Relaxed structures: Fm-3m TiN(100) on Fm-3m Rh(100)

4 cells of TiN(100) on 5 of Rh(100), with [01-1] along [01-3]; the film is strained by +0.2% and +0.2% in the plane and +0.1% along its normal. The learned potential PET-MAD placed the film on the substrate, for up to three pairs of terminations. DFT then relaxed up to 6 Å on each side of the interface, with the rest of the substrate held and the rest of the film rigid, and the same atoms of each slab alone.

The strained slab of Fm-3m TiN(100) alone (24 N and 24 Ti atoms), relaxed in r2SCAN+rVV10:
48
Lattice="2.6831 5.3662 0 -5.3662 2.6831 0 0 0 24" pbc="T T F"
N -0.667 2.006 6.688
N -3.35 3.348 6.688
N 0.675 4.689 6.688
N -2.009 6.03 6.688
Ti -1.338 4.018 6.855
Ti -4.021 5.36 6.855
Ti 0.004 6.701 6.855
Ti -2.679 8.043 6.855
N -1.338 4.018 8.827
N -4.021 5.36 8.827
N 0.004 6.701 8.827
N -2.679 8.043 8.827
Ti -0.666 2.006 8.864
Ti -3.35 3.347 8.863
Ti 0.675 4.689 8.864
Ti -2.008 6.03 8.863
Ti -1.337 4.018 10.918
Ti -4.02 5.359 10.918
Ti 0.005 6.7 10.918
Ti -2.679 8.042 10.918
N -0.666 2.005 10.972
N -3.349 3.347 10.972
N 0.675 4.688 10.972
N -2.008 6.03 10.972
N -1.336 4.017 13.043
N -4.019 5.359 13.043
N 0.006 6.7 13.043
N -2.677 8.042 13.043
Ti -0.667 2.006 13.073
Ti -3.35 3.348 13.073
Ti 0.674 4.69 13.073
Ti -2.009 6.031 13.073
N -0.665 2.004 15.171
N -3.348 3.346 15.171
Ti -1.338 4.017 15.152
N 0.677 4.687 15.171
Ti -4.021 5.359 15.152
N -2.007 6.029 15.171
Ti 0.004 6.7 15.152
Ti -2.679 8.042 15.152
Ti -0.665 2.005 17.15
Ti -3.348 3.346 17.15
Ti 0.676 4.688 17.15
Ti -2.007 6.029 17.15
N -1.335 4.018 17.33
N -4.018 5.36 17.33
N 0.006 6.702 17.33
N -2.677 8.043 17.33
